Relaxed crystal structures

BaPdCl4 (Pbcn), relaxed in r2SCAN+rVV10:
{"group": "Pbcn", "cell": {"a": 6.847, "b": 12.546, "c": 7.412}, "sites": [["Ba", "4c", 0, 0.3521, 0.25], ["Pd", "4a", 0, 0, 0], ["Cl", "8d", 0.1095, 0.1734, 0.5315], ["Cl", "8d", 0.2056, 0.4361, 0.6085]]}

BaMgCl4 (Pnna), relaxed in r2SCAN+rVV10:
{"group": "Pnna", "cell": {"a": 7.417, "b": 9.843, "c": 9.472}, "sites": [["Ba", "4d", 0.6836, 0.25, 0.25], ["Mg", "4c", 0.25, 0, 0.182], ["Cl", "8e", 0.3422, 0.1894, 0.0517], ["Cl", "8e", -0.0119, 0.0379, 0.3129]]}

BaSrCl4 (Pmc21), relaxed in r2SCAN+rVV10:
{"group": "Pmc2_1", "cell": {"a": 4.606, "b": 9.201, "c": 7.691}, "sites": [["Ba", "2a", 0, 0.8674, 0.251], ["Sr", "2b", 0.5, 0.3646, 0.2553], ["Cl", "2a", 0, 0.1902, 0.148], ["Cl", "2b", 0.5, 0.6671, 0.3629], ["Cl", "2a", 0, 0.5865, 0.0179], ["Cl", "2b", 0.5, 0.0775, 0.4657]]}

BaSrCl4 (P-6), relaxed in r2SCAN+rVV10:
{"group": "P-6", "cell": {"a": 7.916, "c": 8.87}, "sites": [["Sr", "2g", 0, 0, 0.2522], ["Ba", "1c", "1/3", "2/3", 0], ["Ba", "1d", "1/3", "2/3", 0.5], ["Ba", "1e", "2/3", "1/3", 0], ["Sr", "1f", "2/3", "1/3", 0.5], ["Cl", "3j", 0.2464, -0.0019, 0], ["Cl", "3k", 0.2588, 0.0117, 0.5], ["Cl", "6l", 0.5951, 0.0049, 0.2538]]}

BaCaCl4 (Pmc21), relaxed in r2SCAN+rVV10:
{"group": "Pmc2_1", "cell": {"a": 4.488, "b": 9.025, "c": 7.703}, "sites": [["Ba", "2a", 0, 0.8654, 0.251], ["Ca", "2b", 0.5, 0.3541, 0.2683], ["Cl", "2a", 0, 0.198, 0.1438], ["Cl", "2b", 0.5, 0.6508, 0.3618], ["Cl", "2a", 0, 0.6008, 0.001], ["Cl", "2b", 0.5, 0.0744, 0.4591]]}

BaSrCl4 (Pmn21), relaxed in r2SCAN+rVV10:
{"group": "Pmn2_1", "cell": {"a": 4.632, "b": 7.691, "c": 9.171}, "sites": [["Ba", "2a", 0, 0.0049, 0.118], ["Sr", "2a", 0, 0.4911, 0.3896], ["Cl", "2a", 0, 0.8727, 0.4277], ["Cl", "2a", 0, 0.4104, 0.0727], ["Cl", "2a", 0, 0.7735, 0.828], ["Cl", "2a", 0, 0.2743, 0.6627]]}
